Relaxed point defects in HfO2 (Pnma)

Each is one defect in a periodic cell, named by the atoms that it adds and removes. Nearby atoms may have rearranged, and its site needn't be the most stable one. Unless it was free, the lattice is the bulk crystal's, which may come from another functional.

One interstitial Cu atom (CuHf32O64, charge +1), loosely relaxed in r2SCAN:
97
Lattice="5.5409 -6.6335 6.4679 -5.5409 -6.6335 6.4679 5.5409 -6.6335 -6.4679" pbc="T T T"
O 5.645 -7.459 -4.307
Hf 4.116 -9.116 -3.986
Hf 4.11 -5.806 -3.991
O 7.496 -9.095 -3.722
O 3.451 -7.46 -2.84
O 5.358 -9.005 -2.207
O 2.62 -9.22 -1.092
O 2.617 -5.707 -1.098
Hf 4.216 -7.458 -0.974
Hf 4.154 -10.786 -0.677
O 0.7 -7.463 -0.559
O 0.78 -10.781 -0.465
O 6.312 -10.74 -0.516
O 0.774 -4.144 -0.47
O 4.805 -12.45 0.453
O 10.295 -12.437 0.459
O 4.747 -9.145 0.507
O 4.737 -5.78 0.498
Hf 6.932 -12.427 0.64
Hf 1.355 -12.448 0.704
Hf 1.358 -9.111 0.668
Hf 6.935 -9.087 0.726
O 2.644 -7.461 0.711
Hf 1.363 -5.81 0.665
Hf 1.357 -2.479 0.701
O 8.427 -14.094 0.984
O 8.432 -10.794 1.009
O 2.947 -14.096 1.058
O 2.919 -10.872 1.067
O 2.912 -4.055 1.056
Cu 4.25 -7.474 1.503
O 6.002 -7.433 2.116
O 5.61 -14.101 2.186
O 0.108 -10.817 2.2
O 5.627 -10.837 2.234
O 0.178 -7.47 2.199
O 0.113 -4.108 2.204
Hf 4.121 -15.686 2.484
Hf 4.12 -12.511 2.482
Hf -1.381 -9.125 2.539
Hf -1.372 -5.8 2.547
O 7.52 -15.757 2.693
O 1.954 -12.465 2.749
O 7.513 -12.435 2.688
Hf 4.157 -9.434 2.726
O 2.035 -9.154 2.718
O 2.04 -5.776 2.713
Hf 4.172 -5.504 2.714
O 7.569 -9.175 2.781
O 3.542 -14.098 3.726
O -1.954 -10.792 3.712
O -1.95 -7.464 3.725
O 3.633 -7.463 3.678
O -1.939 -4.129 3.721
O 3.468 -10.938 3.812
Hf 1.41 -14.098 3.937
Hf 6.852 -14.096 3.893
Hf 1.335 -10.792 3.918
Hf 1.462 -7.463 3.904
Hf 1.346 -4.139 3.917
Hf 6.982 -10.834 3.965
O 5.42 -15.763 4.239
O 5.418 -12.439 4.24
O -0.093 -9.133 4.241
O -0.081 -5.804 4.237
O -0.187 -12.542 4.262
O 5.432 -9.193 4.282
O -2.887 -9.095 5.437
O 2.66 -9.113 5.381
O -2.885 -5.828 5.439
O 2.658 -5.809 5.378
O 2.651 -15.684 5.495
O 2.656 -12.513 5.507
Hf 4.175 -7.465 5.748
Hf 4.18 -17.379 5.795
Hf 4.134 -14.096 5.784
Hf -1.388 -10.768 5.78
Hf 4.173 -10.817 5.805
Hf -1.334 -7.465 5.758
O 0.799 -7.465 5.94
O 0.757 -14.092 5.981
O 0.773 -10.818 5.955
O -4.764 -7.462 5.952
O -0.738 -9.112 6.923
O 4.756 -9.122 6.93
O 4.776 -15.759 6.978
O 4.778 -12.436 6.986
Hf 1.39 -9.132 7.114
Hf 1.39 -12.464 7.205
O 2.891 -10.761 7.481
O 2.941 -14.104 7.561
O 0.103 -10.732 8.691
O 2.048 -12.378 9.256
O -2.065 -10.63 10.268
Hf 1.505 -14.092 10.413
Hf 1.451 -10.724 10.437
O -0.106 -12.359 10.753

One interstitial Cu atom (CuHf32O64, charge +3), loosely relaxed in r2SCAN:
97
Lattice="5.5409 -6.6335 6.4679 -5.5409 -6.6335 6.4679 5.5409 -6.6335 -6.4679" pbc="T T T"
O 5.717 -7.462 -4.315
Hf 4.116 -9.102 -3.96
Hf 4.117 -5.822 -3.961
O 7.567 -9.109 -3.694
O 3.546 -7.461 -2.734
O 5.417 -9.095 -2.215
O 2.639 -9.201 -1.074
O 2.632 -5.715 -1.081
Hf 4.291 -7.465 -0.762
Hf 4.209 -10.842 -0.747
O 0.673 -10.988 -0.631
O 0.671 -3.937 -0.629
O 6.347 -10.783 -0.491
O 0.936 -7.461 -0.188
O 4.783 -9.175 0.435
O 4.785 -5.75 0.431
O 10.236 -12.47 0.466
O 4.739 -12.433 0.531
Hf 1.358 -9.526 0.455
Hf 1.359 -5.398 0.455
Hf 1.334 -12.534 0.746
Hf 6.871 -12.442 0.747
Hf 6.934 -9.116 0.671
Hf 1.332 -2.391 0.747
O 2.829 -10.894 0.95
O 8.389 -14.096 1.046
O 8.403 -10.81 1.025
O 2.832 -4.034 0.954
O 2.838 -14.097 1.051
O 3.262 -7.454 1.144
Cu 1.563 -7.462 1.707
O 0.153 -10.891 2.139
O 5.721 -7.462 2.111
O 0.15 -4.032 2.142
O 5.653 -14.095 2.239
O 5.643 -10.803 2.24
Hf -1.417 -9.144 2.53
Hf 4.204 -9.082 2.499
O -0.019 -7.463 2.496
Hf -1.416 -5.78 2.532
Hf 4.201 -5.839 2.496
Hf 4.145 -15.753 2.579
Hf 4.146 -12.438 2.58
O 1.956 -9.104 2.579
O 1.952 -5.821 2.585
O 7.552 -9.115 2.706
O 7.515 -15.75 2.763
O 2.027 -12.449 2.773
O 7.516 -12.442 2.762
O 3.559 -14.096 3.747
O -1.987 -10.781 3.677
O 3.515 -10.716 3.72
O -1.956 -7.464 3.721
O 3.486 -7.462 3.7
O -1.99 -4.143 3.679
Hf 1.444 -14.095 3.928
Hf 6.945 -14.096 3.94
Hf 1.355 -10.801 3.905
Hf 6.962 -10.734 3.876
Hf 1.355 -4.123 3.907
O 5.422 -8.999 4.18
O -0.121 -12.462 4.25
O -0.117 -9.234 4.277
Hf 1.43 -7.462 4.254
O -0.12 -5.692 4.279
O 5.438 -15.662 4.371
O 5.436 -12.527 4.372
O 2.68 -15.757 5.447
O 2.683 -12.438 5.449
O -2.897 -9.071 5.404
O 2.555 -9.021 5.407
O -2.898 -5.858 5.403
O 2.555 -5.903 5.408
Hf -1.331 -10.716 5.719
Hf 4.183 -7.464 5.733
Hf 4.069 -17.437 5.776
Hf 4.224 -14.097 5.783
Hf 4.069 -10.755 5.776
Hf -1.473 -7.463 5.811
O 0.817 -14.097 5.958
O 0.808 -10.776 5.976
O -4.78 -7.463 5.969
O 0.657 -7.462 6.073
O 4.695 -9.088 6.936
O 4.806 -15.805 6.975
O 4.805 -12.387 6.976
O -0.801 -9.126 6.998
Hf 1.393 -12.444 7.138
Hf 1.33 -9.115 7.214
O 2.972 -14.098 7.493
O 2.862 -10.748 7.493
O 0.101 -10.755 8.706
O 2.012 -12.445 9.173
O -2.025 -10.841 10.188
Hf 1.418 -10.826 10.341
Hf 1.403 -14.096 10.391
O -0.118 -12.558 10.644

One interstitial Cu atom (CuHf32O64, charge -1, atomic moments summing to 1.6 μB), loosely relaxed in r2SCAN:
97
Lattice="5.5409 -6.6335 6.4679 -5.5409 -6.6335 6.4679 5.5409 -6.6335 -6.4679" pbc="T T T"
O 5.666 -7.47 -4.312
Hf 4.12 -9.115 -3.996
Hf 4.121 -5.825 -3.995
O 7.54 -9.13 -3.755
O 3.519 -7.47 -2.796
O 3.47 -4.228 -2.77
O 5.4 -9.088 -2.218
O 2.75 -9.133 -1.066
O 2.75 -5.809 -1.065
Hf 4.234 -10.776 -0.753
Hf 4.245 -7.471 -0.768
O 0.817 -7.47 -0.658
O 0.779 -10.785 -0.514
O 6.408 -10.753 -0.482
O 0.78 -4.155 -0.515
O 10.323 -12.455 0.439
O 4.789 -12.427 0.502
O 4.838 -9.128 0.455
O 4.837 -5.813 0.456
Hf 1.565 -9.188 0.596
Hf 1.564 -5.751 0.596
Hf 1.374 -12.442 0.688
Hf 6.912 -12.44 0.668
Hf 6.959 -9.108 0.689
Hf 1.374 -2.497 0.688
O 2.89 -14.102 1.02
O 8.453 -14.105 1.026
O 8.466 -10.843 1.001
O 3.043 -7.472 1.006
O 2.972 -10.739 1.084
O 2.972 -4.202 1.085
Cu 0.042 -7.47 1.268
O 5.7 -7.47 2.14
O 5.624 -14.104 2.192
O 0.089 -10.868 2.212
O 5.644 -10.767 2.207
O 0.091 -4.071 2.21
Hf 4.134 -15.798 2.507
Hf 4.133 -12.408 2.506
Hf 4.141 -9.138 2.471
Hf 4.14 -5.801 2.473
O 7.488 -15.761 2.698
O 1.998 -12.443 2.714
O 7.489 -12.447 2.697
Hf -1.425 -9.205 2.673
O 7.542 -9.152 2.723
Hf -1.426 -5.735 2.672
O 1.949 -9.093 2.756
O 1.949 -5.849 2.756
O -0.156 -7.47 3.039
O 3.524 -14.103 3.661
O 3.516 -10.756 3.736
O 3.642 -7.47 3.679
O -2.069 -4.078 3.697
Hf 6.925 -14.104 3.842
Hf 1.378 -14.103 3.879
Hf 1.367 -10.809 3.905
Hf 6.905 -10.787 3.912
O -2.195 -7.47 3.872
Hf 1.367 -4.132 3.903
Hf 1.586 -7.471 4.063
O 5.421 -9.133 4.238
O 5.369 -15.798 4.252
O -0.142 -12.486 4.251
O 5.369 -12.41 4.251
O -0.241 -9.44 4.385
O -0.24 -5.501 4.384
O 2.701 -15.746 5.425
O 2.7 -12.46 5.424
O 2.631 -9.023 5.408
O 2.632 -5.92 5.409
O -2.86 -9.234 5.506
O -2.861 -5.706 5.504
Hf 4.114 -14.103 5.649
Hf -1.308 -10.799 5.715
Hf 4.21 -7.47 5.749
Hf 4.187 -17.398 5.751
Hf 4.187 -10.809 5.751
Hf -1.437 -7.471 5.803
O 0.83 -14.104 5.93
O -4.72 -7.47 5.941
O 0.702 -7.47 5.944
O 0.865 -10.821 5.987
O 4.782 -9.12 6.907
O 4.788 -15.748 7.019
O 4.788 -12.46 7.018
O -0.753 -9.147 6.971
Hf 1.371 -9.134 7.136
Hf 1.417 -12.466 7.157
O 2.891 -14.102 7.461
O 2.925 -10.73 7.469
O 0.103 -10.806 8.676
O 2.001 -12.421 9.191
O -2.025 -10.817 10.205
Hf 1.305 -14.103 10.346
Hf 1.366 -10.787 10.381
O -0.12 -12.441 10.707

One interstitial Cu atom (CuHf32O64, charge -3), loosely relaxed in r2SCAN:
97
Lattice="5.5409 -6.6335 6.4679 -5.5409 -6.6335 6.4679 5.5409 -6.6335 -6.4679" pbc="T T T"
O 5.682 -7.464 -4.324
Hf 4.113 -5.746 -4.018
O 7.585 -9.135 -3.734
O 3.519 -7.463 -2.925
O 5.413 -9.203 -2.242
Hf 4.568 -7.464 -1.22
O 2.555 -9.241 -1.118
O 2.559 -5.688 -1.116
Hf 4.168 -10.748 -0.725
O 0.726 -10.868 -0.525
O 6.32 -10.729 -0.459
O 0.729 -4.063 -0.524
O 4.755 -9.066 0.444
O 4.761 -5.857 0.445
O 4.789 -12.42 0.507
O 10.31 -12.448 0.483
Hf 1.395 -12.453 0.716
Hf 6.913 -12.413 0.684
Hf 1.338 -9.259 0.672
Hf 1.334 -5.68 0.671
Hf 1.396 -2.478 0.716
Hf 6.904 -9.107 0.79
O 1.991 -7.469 0.947
O 8.413 -14.099 0.971
O 2.886 -10.807 1
Cu 3.754 -7.453 0.981
O 2.886 -4.123 1.001
O 2.936 -14.097 1.05
O 8.478 -10.832 1.075
O 5.658 -14.095 2.204
O 0.163 -10.799 2.177
O 5.73 -10.704 2.162
O 5.912 -7.466 2.155
O 0.161 -4.128 2.177
O -0.031 -7.457 2.385
Hf -1.43 -2.545 2.447
Hf 4.169 -15.764 2.546
Hf 4.169 -12.426 2.544
Hf -1.371 -9.095 2.568
Hf -1.374 -5.826 2.566
O 7.529 -15.761 2.704
O 2.044 -12.425 2.733
O 7.531 -12.432 2.704
Hf 4.257 -9.138 2.653
Hf 4.256 -5.782 2.658
O 1.995 -9.138 2.754
O 7.61 -9.138 2.784
O 1.994 -5.791 2.755
O -1.967 -10.783 3.705
O -1.971 -4.141 3.703
Hf 1.354 -14.096 3.823
O 3.618 -14.096 3.774
O 3.545 -10.786 3.753
O -1.99 -7.462 3.819
Hf 6.913 -14.096 3.914
Hf 1.413 -7.465 3.892
O 3.541 -7.464 3.871
Hf 1.411 -10.771 3.96
Hf 6.978 -10.789 3.961
Hf 1.408 -4.157 3.958
O 5.453 -15.9 4.178
O -0.126 -12.361 4.224
O 5.452 -12.286 4.174
O -0.12 -9.188 4.305
O 5.498 -9.046 4.282
O -0.126 -5.731 4.31
O 2.623 -9.199 5.447
O 2.623 -5.729 5.448
O 2.719 -15.813 5.53
O 2.715 -12.379 5.523
O -2.87 -9.127 5.457
O -2.87 -5.801 5.457
O 6.078 -14.09 5.712
Hf -1.376 -10.812 5.747
Hf 4.146 -17.402 5.776
Hf 4.073 -14.097 5.82
Hf 4.149 -10.792 5.772
Hf -1.349 -7.462 5.805
Hf 4.192 -7.464 5.793
O 0.781 -7.462 5.947
O 0.979 -14.098 5.976
O 0.777 -10.829 6.008
O -4.725 -7.465 6.011
O 4.771 -9.114 6.949
O 4.786 -15.766 7.004
O 4.782 -12.425 7.001
O -0.753 -9.137 6.974
Hf 1.372 -9.144 7.151
Hf 1.365 -12.451 7.255
O 2.936 -10.729 7.541
O 2.962 -14.094 7.607
O 0.184 -10.85 8.634
O 2.065 -12.421 9.251
O -1.997 -10.77 10.225
Hf 1.465 -14.097 10.437
Hf 1.436 -10.769 10.429
O -0.044 -12.519 10.751

One interstitial Cu atom (CuHf32O64, charge -2, atomic moments summing to 0.8 μB), loosely relaxed in r2SCAN:
97
Lattice="5.5409 -6.6335 6.4679 -5.5409 -6.6335 6.4679 5.5409 -6.6335 -6.4679" pbc="T T T"
O 5.691 -7.475 -4.265
Hf 4.123 -5.805 -3.977
Hf 4.139 -9.121 -3.904
O 7.561 -9.121 -3.754
O 3.588 -7.416 -2.772
O 5.431 -9.122 -2.203
O 2.411 -9.12 -1.554
O 2.643 -5.801 -1.042
Hf 4.297 -10.995 -0.777
Hf 4.295 -7.251 -0.775
O 6.355 -10.825 -0.491
O 0.802 -4.14 -0.496
O 0.738 -10.73 -0.385
O 0.737 -7.511 -0.385
Cu 2.931 -9.127 0.187
O 4.855 -12.543 0.479
O 10.331 -12.458 0.485
O 4.831 -9.12 0.492
Hf 6.958 -12.483 0.731
Hf 1.41 -12.435 0.707
Hf 6.941 -9.121 0.659
Hf 1.409 -5.807 0.708
Hf 1.376 -2.488 0.708
O 2.92 -14.089 1.032
O 8.472 -14.067 1.027
O 8.409 -10.911 1.006
O 2.92 -4.155 1.032
O 3.057 -11.045 1.067
O 3.056 -7.199 1.068
Hf 0.803 -9.12 1.18
O 5.662 -14.118 2.242
O 5.656 -10.824 2.226
O 5.655 -7.418 2.227
O 0.149 -4.134 2.202
O 0.102 -10.851 2.269
O 0.103 -7.389 2.268
Hf 4.168 -15.754 2.543
Hf 4.144 -12.449 2.493
Hf -1.419 -5.803 2.49
Hf 4.143 -5.793 2.493
O 7.547 -15.755 2.634
Hf -1.423 -9.121 2.65
Hf 4.177 -9.12 2.568
O 7.5 -9.121 2.695
O 1.982 -12.451 2.771
O 7.524 -12.472 2.766
O 1.982 -5.792 2.772
O 1.995 -9.121 2.851
O 3.53 -14.087 3.729
O -2.037 -10.796 3.739
O 3.566 -10.778 3.727
O 3.566 -7.464 3.729
O -2.037 -7.446 3.738
O -1.953 -4.193 3.696
Hf 1.412 -14.127 3.922
Hf 6.921 -10.818 3.925
Hf 1.412 -4.115 3.922
Hf 6.947 -17.354 3.991
Hf 6.947 -14.155 3.991
Hf 1.446 -10.83 4.001
Hf 1.446 -7.414 4.002
O 5.352 -15.755 4.287
O 5.399 -12.458 4.307
O -0.147 -12.444 4.298
O -0.18 -9.12 4.337
O 5.424 -9.122 4.291
O -0.147 -5.798 4.298
O 2.54 -15.754 5.36
O 2.645 -12.364 5.414
O 2.646 -5.879 5.415
O -2.897 -5.809 5.424
O -2.868 -9.121 5.458
O 2.692 -9.121 5.46
Hf 4.171 -17.46 5.741
Hf 4.17 -14.05 5.741
Hf 4.202 -10.777 5.762
Hf -1.365 -10.728 5.756
Hf -1.365 -7.516 5.756
Hf 4.201 -7.466 5.763
O 0.813 -14.051 5.977
O 0.802 -10.745 5.971
O -4.74 -7.469 5.972
O 0.803 -7.497 5.972
O 4.441 -15.754 6.92
O -0.687 -12.335 6.947
O 4.789 -12.418 6.952
O -0.753 -9.121 6.984
O 4.78 -9.121 6.98
Hf 1.416 -12.392 7.198
Hf 1.396 -9.121 7.158
O 2.867 -13.964 7.473
O 2.931 -10.809 7.495
O 0.121 -10.758 8.71
O 1.983 -12.403 9.233
O -2.011 -10.789 10.197
Hf 1.38 -14.057 10.393
O -0.142 -12.417 10.776

One interstitial Cu atom (CuHf32O64, atomic moments summing to 0.8 μB), loosely relaxed in r2SCAN:
97
Lattice="5.5409 -6.6335 6.4679 -5.5409 -6.6335 6.4679 5.5409 -6.6335 -6.4679" pbc="T T T"
O 5.673 -7.47 -4.321
Hf 4.109 -9.111 -3.994
Hf 4.11 -5.829 -3.994
O 7.54 -9.133 -3.751
O 3.527 -7.47 -2.788
O 3.484 -4.223 -2.778
O 5.406 -9.093 -2.222
O 2.747 -9.137 -1.058
O 2.747 -5.805 -1.058
Hf 4.239 -10.789 -0.758
Hf 4.242 -7.47 -0.751
O 0.809 -7.47 -0.607
O 0.779 -10.796 -0.514
O 6.404 -10.762 -0.486
O 0.78 -4.144 -0.514
O 10.319 -12.454 0.439
O 4.783 -12.431 0.505
O 4.835 -9.137 0.455
O 4.835 -5.804 0.455
Hf 1.58 -9.236 0.605
Hf 1.579 -5.704 0.605
Hf 1.365 -12.457 0.687
Hf 6.908 -12.446 0.673
Hf 6.951 -9.109 0.688
Hf 1.365 -2.483 0.687
O 2.867 -14.103 1.012
O 8.459 -14.104 1.039
O 8.457 -10.847 1.008
O 3.043 -7.47 1.022
O 2.971 -10.757 1.084
O 2.971 -4.184 1.084
Cu 0.113 -7.471 1.188
O 5.706 -7.47 2.141
O 5.616 -14.104 2.209
O 0.101 -10.87 2.2
O 5.641 -10.771 2.215
O 0.101 -4.07 2.2
Hf 4.138 -15.796 2.519
Hf 4.138 -12.411 2.519
Hf 4.142 -9.131 2.475
Hf 4.141 -5.808 2.475
O 7.484 -15.757 2.71
O 7.484 -12.45 2.71
O 2 -12.441 2.717
Hf -1.431 -9.194 2.653
O 7.541 -9.151 2.728
Hf -1.431 -5.746 2.652
O 1.948 -9.1 2.752
O 1.947 -5.841 2.752
O -0.137 -7.47 2.924
O 3.508 -14.104 3.666
O 3.518 -10.753 3.741
O 3.627 -7.47 3.678
O -2.057 -4.084 3.69
Hf 1.369 -14.103 3.873
Hf 6.922 -14.104 3.863
Hf 1.368 -10.8 3.898
Hf 6.91 -10.786 3.912
O -2.165 -7.47 3.857
Hf 1.367 -4.141 3.898
Hf 1.563 -7.47 4.057
O -0.135 -12.481 4.246
O 5.425 -9.123 4.236
O 5.367 -15.787 4.269
O 5.367 -12.421 4.268
O -0.234 -9.403 4.371
O -0.235 -5.537 4.371
O 2.705 -15.749 5.437
O 2.705 -12.459 5.436
O 2.632 -9.012 5.412
O 2.632 -5.929 5.413
O -2.866 -9.226 5.494
O -2.866 -5.714 5.494
Hf 4.092 -14.104 5.648
Hf -1.301 -10.785 5.71
Hf 4.203 -7.47 5.747
Hf 4.184 -17.398 5.758
Hf 4.185 -10.81 5.758
Hf -1.435 -7.47 5.805
O 0.829 -14.104 5.931
O -4.726 -7.47 5.943
O 0.863 -10.811 5.982
O 0.702 -7.47 5.95
O 4.779 -9.12 6.907
O 4.781 -15.762 7.022
O 4.78 -12.446 7.021
O -0.759 -9.143 6.973
Hf 1.367 -9.127 7.141
Hf 1.411 -12.464 7.155
O 2.892 -14.103 7.474
O 2.917 -10.726 7.476
O 0.099 -10.801 8.683
O 2 -12.422 9.195
O -2.023 -10.82 10.21
Hf 1.321 -14.103 10.351
Hf 1.369 -10.788 10.38
O -0.116 -12.451 10.703

One interstitial Cu atom (CuHf32O64, charge +2, atomic moments summing to 0.9 μB), loosely relaxed in r2SCAN:
97
Lattice="5.5409 -6.6335 6.4679 -5.5409 -6.6335 6.4679 5.5409 -6.6335 -6.4679" pbc="T T T"
O 5.631 -7.461 -4.301
Hf 4.11 -9.113 -3.997
Hf 4.108 -5.811 -3.998
O 7.482 -9.088 -3.72
O 3.44 -7.462 -2.847
O 5.342 -9.014 -2.196
O 2.639 -9.223 -1.076
O 2.637 -5.704 -1.079
Hf 4.197 -7.462 -0.999
Hf 4.14 -10.791 -0.678
O 0.784 -10.781 -0.464
O 6.298 -10.724 -0.505
O 0.746 -7.463 -0.532
O 0.782 -4.146 -0.466
O 4.807 -12.45 0.447
O 10.294 -12.447 0.447
Hf 6.931 -12.436 0.632
O 4.725 -9.11 0.584
O 4.72 -5.815 0.579
Hf 1.352 -12.452 0.707
Hf 1.36 -9.119 0.671
Hf 6.954 -9.078 0.729
O 2.708 -7.463 0.725
Hf 1.362 -5.805 0.67
Hf 1.353 -2.475 0.705
O 8.428 -14.095 0.97
O 8.425 -10.805 0.991
O 2.951 -14.097 1.062
O 2.926 -10.885 1.077
O 2.924 -4.041 1.073
Cu 4.308 -7.464 1.533
O 6.045 -7.455 2.091
O 5.612 -14.098 2.175
O 5.616 -10.868 2.25
O 0.099 -10.823 2.194
O 0.197 -7.465 2.196
O 0.1 -4.102 2.196
Hf 4.115 -15.662 2.474
Hf 4.115 -12.53 2.474
Hf -1.376 -9.124 2.546
Hf -1.372 -5.802 2.549
O 7.516 -15.756 2.685
O 1.941 -12.472 2.749
O 7.514 -12.437 2.684
Hf 4.136 -9.51 2.744
O 2.035 -9.171 2.71
O 2.036 -5.755 2.708
Hf 4.139 -5.417 2.742
O 7.571 -9.186 2.786
O 3.679 -7.462 3.491
O 3.537 -14.097 3.725
O -1.953 -10.794 3.714
O -1.948 -7.464 3.727
O -1.947 -4.131 3.717
O 3.454 -10.976 3.835
Hf 1.409 -14.097 3.949
Hf 6.844 -14.096 3.888
Hf 1.312 -10.805 3.914
Hf 1.463 -7.463 3.896
Hf 1.315 -4.122 3.914
Hf 6.986 -10.844 3.965
O -0.086 -9.132 4.235
O -0.081 -5.799 4.234
O 5.421 -15.734 4.255
O -0.2 -12.54 4.272
O 5.419 -12.462 4.257
O 5.414 -9.198 4.283
O 2.668 -9.062 5.333
O 2.667 -5.86 5.332
O -2.882 -9.102 5.438
O -2.881 -5.823 5.439
O 2.651 -15.657 5.505
O 2.654 -12.537 5.511
Hf 4.182 -7.464 5.723
Hf 4.187 -17.373 5.809
Hf 4.156 -14.096 5.777
Hf -1.4 -10.767 5.785
Hf 4.185 -10.821 5.812
Hf -1.328 -7.464 5.759
O -4.756 -7.463 5.944
O 0.794 -7.463 5.931
O 0.732 -14.095 5.985
O 0.759 -10.834 5.963
O -0.734 -9.11 6.915
O 4.754 -9.112 6.917
O 4.782 -15.757 6.983
O 4.783 -12.436 6.986
Hf 1.39 -9.123 7.102
Hf 1.411 -12.476 7.2
O 2.883 -10.752 7.46
O 2.954 -14.1 7.569
O 0.082 -10.696 8.712
O 2.038 -12.373 9.256
O -2.084 -10.584 10.299
Hf 1.518 -14.096 10.418
Hf 1.449 -10.716 10.434
O -0.127 -12.359 10.752
